Relaxed structures from a DFT study of interstitial O in amorphous In2O3

They can include metastable forms and reference structures, such as a clean host or a free molecule. Learned potentials proposed many of the starting structures, and made any amorphous part.

A periodic cell (72 In and 109 O atoms, charge -2), relaxed in r2SCAN:
181
Lattice="13.5484 0 0 0 13.5484 0 0 0 13.5484" pbc="T T T"
In 0.457 2.825 0.126
O 5.364 4.785 0.148
In 9.51 6.525 0.186
O 10.865 10.996 0.242
In 3.778 11.412 0.277
O 0.618 11.559 0.638
In 12.757 6.674 0.732
O 1.014 0.991 0.934
In 11.017 3.62 0.904
O 9.972 8.447 0.962
O 12.841 8.794 0.991
O 2.857 6.476 1.097
O 2.636 9.666 1.079
In 12.258 12.284 1.11
In 9.085 10.364 1.171
O 5.61 11.092 1.212
In 4.201 8.179 1.298
O 4.357 2.339 1.495
O 7.098 2.887 1.468
In 3.568 4.458 1.483
O 6.023 7.182 1.505
O 8.19 12.398 1.533
O 11.079 5.636 1.592
In 2.931 0.818 1.742
In 9.192 0.713 1.76
In 6.676 4.988 1.911
O 12.835 3.113 1.98
O 8.449 6.196 1.985
O 2.996 12.285 2.132
O 0.4 6.057 2.244
O 11.159 0.029 2.326
O 10.06 2.618 2.388
In 1.505 10.888 2.612
O 7.875 9.857 2.835
O 2.188 3.754 2.932
In 6.082 1.811 2.964
O 4.873 4.856 3.045
In 7.283 7.818 3.005
In 12.193 9.231 2.975
O 12.975 11.328 2.953
In 6.654 11.746 2.971
In 1.783 7.25 3.108
O 5.427 13.434 3.11
O 3.598 8.145 3.345
In 11.876 1.734 3.446
In 0.306 4.402 3.432
In 10.107 6.246 3.385
O 8.1 1.144 3.582
O 0.696 9.002 3.575
O 2.807 0.933 3.862
O 7.436 4.617 3.904
O 11.809 7.369 3.911
O 10.792 10.44 3.954
In 8.853 3.137 4.186
In 3.764 12.569 4.192
O 8.953 7.74 4.332
O 5.3 10.856 4.354
In 3.214 2.892 4.521
O 2.407 10.973 4.535
O 13.003 0.425 4.665
O 5.269 2.587 4.733
O 6.049 7.394 4.699
In 8.952 10.171 4.711
In 12.01 12.126 4.705
O 12.884 3.207 4.766
O 10.193 4.765 4.815
O 7.861 11.986 4.824
O 1.005 6.172 4.894
In 5.741 5.244 4.95
In 4.606 8.964 4.993
O 10.43 1.881 5.106
In 8.872 0.381 5.648
In 1.1 9.697 5.565
In 12.547 6.865 5.772
O 3.912 4.76 5.911
O 7.936 2.47 6.023
O 13.429 11.33 6.022
In 0.293 1.61 6.128
O 1.864 2.921 6.111
O 10.461 12.501 6.124
In 11.321 3.62 6.156
O 2.708 8.394 6.177
O 7.847 9.372 6.211
In 6.166 11.566 6.249
O 4.494 12.893 6.165
In 2.585 6.309 6.307
In 8.413 7.319 6.309
In 5.793 1.623 6.492
O 13.121 8.637 6.631
O 7.075 5.705 6.725
O 7.096 0.075 6.827
O 5.133 9.683 6.894
O 10.493 7.307 6.997
O 12.439 5.284 7.149
In 7.868 3.907 7.526
O 3.964 1.597 7.567
O 12.484 2.478 7.581
O 1.105 0.28 7.692
In 3.15 3.465 7.74
In 3.267 13.246 7.779
O 5.953 3.199 7.861
O 9.936 3.94 7.86
In 0.453 11.825 7.913
O 1.92 5.283 7.95
In 11.522 9.053 7.998
O 4.262 6.93 8.148
In 3.551 9.063 8.122
O 2.418 11.137 8.079
O 9.792 10.235 8.247
O 9.51 0.497 8.302
In 7.737 9.719 8.266
O 6.801 11.514 8.266
In 10.537 12.197 8.259
O 7.957 7.629 8.468
In 10.873 5.899 8.609
In 0.163 4.43 8.738
In 6.21 6.429 8.689
O 12.307 10.995 8.725
In 7.538 13.327 8.912
In 10.768 2.22 8.956
O 1.495 2.862 9.289
O 12.134 7.556 9.318
O 1.961 8.171 9.371
O 7.212 4.721 9.545
In 0.595 1.018 9.729
O 3.882 4.137 9.652
In 2.924 6.243 9.69
O 11.916 4.289 9.81
O 4.206 9.906 9.889
O 3.504 13.214 9.877
O 12.095 0.974 10.014
O 6.361 1.067 10.031
In 5.759 3.107 9.968
O 0.737 12.418 10.118
O 9.705 6.003 10.308
In 2.752 11.306 10.257
O 7.522 9.694 10.37
O 0.927 5.662 10.521
In 0.241 7.805 10.502
O 10.57 12.204 10.508
O 6.155 7.383 10.598
O 9.601 2.388 10.724
In 8.427 7.69 10.705
In 12.49 11.632 10.907
O 7.94 12.734 10.976
In 2.651 3.11 11.169
In 8.593 4.463 11.23
In 9.044 10.948 11.222
O 9.963 9.057 11.301
In 5.645 9.582 11.293
In 4.799 0.153 11.456
O 4.489 2.278 11.622
O 3.647 6.054 11.636
O 12.992 9.746 11.634
In 8.043 1.189 11.681
O 1.243 1.549 11.69
In 11.855 4.938 11.748
O 7.096 3.135 11.806
In 11.202 1.036 11.926
O 5.173 11.598 12.025
O 2.219 11.126 12.216
O 7.875 6.364 12.383
In 5.6 6.528 12.474
O 0.882 7.7 12.532
O 11.474 6.911 12.6
O 12.608 13.079 12.578
In 1.893 5.902 12.747
O 12.07 2.749 12.778
O 10.004 4.562 12.838
In 1.28 13.208 12.818
O 4.904 8.493 12.887
In 11.311 9.066 12.887
O 6.373 0.596 12.967
O 7.98 10.482 12.967
O 9.535 0.932 13.21
O 2.334 3.816 13.198
O 13.448 4.978 13.157
In 0.985 9.672 13.229
O 3.39 13.465 13.194
In 5.719 2.662 13.389
In 6.808 12.124 13.359

A periodic cell (72 In and 109 O atoms, charge -2), relaxed in HSE06:
181
Lattice="13.5484 0 0 0 13.5484 0 0 0 13.5484" pbc="T T T"
In 0.457 2.866 0.149
O 5.37 4.796 0.149
In 9.491 6.521 0.205
O 10.858 10.972 0.283
In 3.768 11.418 0.274
O 0.607 11.565 0.64
In 12.74 6.663 0.766
O 1.04 1.03 0.897
In 11.011 3.63 0.924
O 9.925 8.446 0.934
O 12.823 8.771 1.012
O 2.849 6.46 1.084
O 2.636 9.675 1.055
In 9.054 10.354 1.149
In 12.247 12.265 1.11
O 5.6 11.129 1.218
In 4.185 8.158 1.289
O 4.345 2.34 1.471
O 7.065 2.894 1.477
In 3.571 4.456 1.484
O 6.017 7.199 1.533
O 8.186 12.399 1.542
O 11.063 5.633 1.61
In 2.935 0.812 1.722
In 9.202 0.703 1.754
In 6.664 4.991 1.922
O 12.832 3.12 1.991
O 8.439 6.181 2
O 2.98 12.286 2.119
O 11.172 0.055 2.279
O 0.392 6.044 2.268
O 10.051 2.613 2.379
In 1.496 10.888 2.6
O 7.893 9.852 2.842
O 2.2 3.76 2.949
In 6.073 1.799 2.956
O 4.868 4.873 3.036
In 7.281 7.815 3.022
In 12.195 9.216 3.006
O 12.962 11.317 2.957
In 6.655 11.746 2.977
In 1.765 7.243 3.118
O 5.431 13.427 3.12
O 3.566 8.147 3.327
In 0.316 4.381 3.444
In 10.099 6.227 3.405
In 11.857 1.726 3.452
O 8.094 1.141 3.566
O 0.691 8.996 3.575
O 2.809 0.917 3.831
O 7.408 4.593 3.912
O 11.8 7.347 3.934
O 10.829 10.391 4.054
In 8.836 3.126 4.183
In 3.757 12.562 4.179
O 8.937 7.699 4.342
O 5.301 10.853 4.342
In 3.2 2.852 4.525
O 2.406 10.957 4.502
O 12.982 0.421 4.67
O 5.244 2.558 4.714
O 6.005 7.402 4.674
In 8.95 10.172 4.716
In 12.037 12.101 4.74
O 12.862 3.207 4.765
O 10.179 4.74 4.82
O 7.853 11.97 4.833
In 5.729 5.273 4.938
O 1.011 6.167 4.903
In 4.586 8.973 4.971
O 10.403 1.87 5.083
In 8.861 0.371 5.639
In 1.115 9.685 5.553
In 12.557 6.839 5.785
O 3.92 4.767 5.915
O 7.943 2.483 6.028
O 13.477 11.324 6.031
In 0.253 1.608 6.138
O 1.844 2.896 6.098
O 10.467 12.513 6.117
In 11.3 3.601 6.165
O 2.713 8.381 6.18
O 7.88 9.336 6.214
In 6.138 11.568 6.244
O 4.448 12.848 6.165
In 2.592 6.304 6.295
In 8.463 7.309 6.334
In 5.817 1.668 6.484
O 13.132 8.619 6.605
O 7.099 5.723 6.727
O 7.073 0.093 6.809
O 5.104 9.699 6.862
O 10.522 7.272 7.022
O 12.458 5.257 7.168
O 3.964 1.618 7.511
O 12.373 2.369 7.538
In 7.878 3.927 7.524
O 1.104 0.293 7.698
In 3.098 3.449 7.743
In 3.269 13.273 7.779
O 6.001 3.18 7.886
O 9.935 3.93 7.884
In 0.476 11.833 7.922
O 1.952 5.301 7.95
In 11.571 9.037 7.99
In 3.572 9.071 8.125
O 2.426 11.156 8.107
O 4.309 6.949 8.183
O 9.84 10.192 8.189
O 6.873 11.508 8.21
In 10.536 12.156 8.236
O 9.497 0.447 8.3
In 7.792 9.716 8.258
O 7.981 7.636 8.483
In 10.89 5.888 8.634
In 6.246 6.447 8.701
O 12.33 10.992 8.697
In 0.2 4.542 8.812
In 10.719 2.152 8.932
In 7.522 13.331 8.895
O 1.444 2.89 9.279
O 12.18 7.559 9.322
O 1.989 8.168 9.348
O 7.2 4.733 9.556
In 0.553 1.038 9.715
O 3.863 4.093 9.652
In 2.972 6.256 9.69
O 11.959 4.363 9.844
O 4.206 9.911 9.9
O 3.545 13.212 9.862
O 6.357 1.064 10.028
In 5.761 3.104 9.97
O 12.071 1.006 10.053
O 0.72 12.442 10.106
O 9.698 6.005 10.31
In 2.773 11.33 10.26
O 7.519 9.707 10.355
O 0.988 5.708 10.524
In 0.287 7.833 10.491
O 10.574 12.131 10.457
O 6.185 7.395 10.613
O 9.594 2.396 10.711
In 8.431 7.695 10.719
In 12.493 11.639 10.897
O 7.967 12.756 10.936
In 2.652 3.08 11.168
In 8.589 4.468 11.232
In 9.026 10.956 11.215
O 9.933 9.061 11.334
In 5.648 9.585 11.292
In 4.806 0.158 11.46
O 1.259 1.527 11.647
O 4.494 2.277 11.629
O 3.668 6.071 11.632
In 8.048 1.188 11.666
O 12.971 9.765 11.654
O 7.101 3.13 11.799
In 11.83 4.967 11.779
In 11.218 1.078 11.961
O 5.171 11.601 12.031
O 2.196 11.149 12.2
O 7.882 6.358 12.388
In 5.612 6.532 12.472
O 0.922 7.738 12.501
O 11.46 6.913 12.639
O 12.594 13.079 12.577
In 1.905 5.926 12.729
O 12.08 2.776 12.811
O 9.999 4.561 12.85
In 1.27 13.223 12.811
O 4.939 8.491 12.898
In 11.298 9.06 12.899
O 6.382 0.6 12.953
O 7.968 10.533 12.958
O 9.534 0.938 13.2
O 2.314 3.832 13.169
O 13.45 5.018 13.152
In 0.975 9.691 13.221
O 3.383 13.455 13.184
In 5.726 2.674 13.383
In 6.787 12.144 13.38

A periodic cell (72 In and 108 O atoms), relaxed in r2SCAN:
180
Lattice="13.5484 0 0 0 13.5484 0 0 0 13.5484" pbc="T T T"
In 0.472 2.765 0.095
O 5.319 4.781 0.112
In 9.485 6.47 0.235
O 10.888 10.959 0.317
In 3.776 11.368 0.294
In 12.787 6.676 0.681
O 0.657 11.526 0.68
In 11.098 3.647 0.871
O 1.039 0.961 0.969
O 9.892 8.387 1.025
O 12.813 8.787 1.001
O 2.644 9.62 1.124
In 12.295 12.254 1.128
O 2.931 6.425 1.153
O 5.596 11.002 1.245
In 4.241 8.176 1.33
In 9.146 10.379 1.344
O 4.378 2.337 1.518
O 7.122 2.972 1.565
In 3.634 4.434 1.564
O 11.092 5.661 1.581
O 6.103 7.228 1.555
O 8.164 12.402 1.636
In 9.235 0.651 1.738
In 2.973 0.77 1.742
In 6.668 5.089 1.717
O 12.88 3.1 1.987
O 8.456 6.005 2.164
O 0.392 6.061 2.235
O 3.038 12.245 2.166
O 10.131 2.55 2.298
O 11.185 13.526 2.391
In 1.548 10.872 2.655
In 6.067 1.84 3.014
O 2.255 3.874 3.033
In 12.219 9.254 2.966
O 7.863 9.911 2.98
O 13.021 11.313 2.981
In 6.574 11.714 2.992
O 5.172 4.719 3.103
In 1.777 7.237 3.116
In 7.331 7.866 3.087
O 5.394 13.444 3.097
In 11.927 1.722 3.429
In 0.301 4.41 3.437
In 10.215 6.341 3.397
O 3.615 8.079 3.371
O 8.113 1.188 3.586
O 0.732 9.009 3.601
O 10.653 10.506 3.619
O 2.731 0.903 3.868
In 8.972 3.148 3.965
O 11.865 7.451 3.976
In 3.75 12.598 4.234
O 8.963 7.682 4.396
O 5.196 10.808 4.366
In 3.154 2.844 4.572
O 10.326 4.685 4.601
O 2.355 11.06 4.629
In 11.989 12.103 4.634
O 6.066 7.351 4.726
O 12.898 0.419 4.759
O 5.158 2.415 4.789
O 12.894 3.166 4.767
In 9.036 10.434 4.843
O 0.989 6.154 4.905
O 7.69 12.11 4.875
In 4.588 8.875 5.032
O 10.302 1.897 5.14
O 7.487 3.915 5.14
In 5.779 5.212 5.071
In 8.915 0.263 5.498
In 1.088 9.705 5.6
In 12.595 6.867 5.815
O 3.888 4.736 5.904
O 10.296 12.197 5.947
O 13.309 11.279 6.045
In 11.304 3.628 6.133
In 0.261 1.588 6.185
O 1.851 2.865 6.175
O 2.709 8.379 6.196
O 7.832 9.517 6.21
In 6.106 11.379 6.213
In 2.573 6.285 6.316
O 4.635 12.969 6.253
In 8.385 7.447 6.38
In 5.562 1.478 6.567
O 13.184 8.604 6.713
O 7.01 5.878 6.839
O 7.53 0.996 6.879
O 5.138 9.62 6.947
O 10.478 7.319 7.012
O 12.38 5.272 7.148
In 7.778 3.932 7.303
O 12.469 2.518 7.582
O 1.087 0.246 7.717
O 5.922 3.205 7.736
O 9.816 3.88 7.742
O 3.889 1.558 7.803
In 3.089 3.456 7.793
In 0.428 11.799 7.909
In 3.245 13.177 7.854
O 1.868 5.28 7.958
In 11.549 9.004 8.045
O 7.101 11.795 7.982
O 2.405 11.117 8.056
O 9.76 0.439 8.239
O 4.218 6.922 8.202
In 3.516 9.017 8.168
O 9.825 10.192 8.25
In 7.745 9.858 8.32
In 10.57 12.112 8.307
O 7.934 7.767 8.514
In 10.803 5.894 8.598
In 0.108 4.412 8.75
In 6.204 6.484 8.736
In 7.716 0.025 8.823
O 12.324 10.942 8.769
In 10.794 2.239 8.964
O 1.457 2.864 9.336
O 12.111 7.497 9.357
O 7.141 4.715 9.545
O 1.94 8.201 9.477
O 3.866 4.123 9.667
In 2.852 6.226 9.706
In 0.62 0.985 9.774
O 11.824 4.277 9.78
In 5.756 3.104 9.911
O 4.249 9.954 9.856
O 3.494 13.138 9.937
O 12.131 1.009 10.04
O 6.355 1.09 9.98
O 0.747 12.369 10.13
O 9.628 6.02 10.285
In 2.707 11.241 10.282
O 7.493 9.822 10.396
O 0.852 5.647 10.529
O 6.18 7.452 10.625
In 0.197 7.776 10.575
O 10.632 12.201 10.576
O 9.561 2.382 10.676
In 8.422 7.742 10.732
O 8.016 12.808 10.829
In 12.529 11.565 10.955
In 2.677 3.077 11.197
In 8.566 4.453 11.202
O 9.934 9.099 11.322
In 5.626 9.597 11.32
In 9.043 11.023 11.292
In 4.833 0.125 11.45
O 4.516 2.248 11.632
O 3.614 6.046 11.633
In 8.052 1.186 11.688
O 1.28 1.51 11.728
In 11.851 4.943 11.721
O 12.993 9.677 11.684
O 7.108 3.117 11.849
In 11.215 0.954 11.919
O 5.213 11.591 12.076
O 2.23 11.061 12.251
O 7.844 6.345 12.436
In 5.56 6.523 12.417
O 11.452 6.909 12.588
O 0.859 7.624 12.629
O 12.648 13.031 12.61
O 12.072 2.678 12.781
O 10.008 4.548 12.824
In 1.915 5.852 12.815
O 4.891 8.473 12.904
In 11.248 9.045 12.931
In 1.307 13.17 12.856
O 6.402 0.57 12.987
O 8.075 10.555 13.072
O 9.546 0.836 13.195
O 2.349 3.786 13.233
O 13.419 4.922 13.158
O 3.417 13.427 13.226
In 0.982 9.626 13.28
In 5.74 2.634 13.402
In 6.803 12.104 13.456
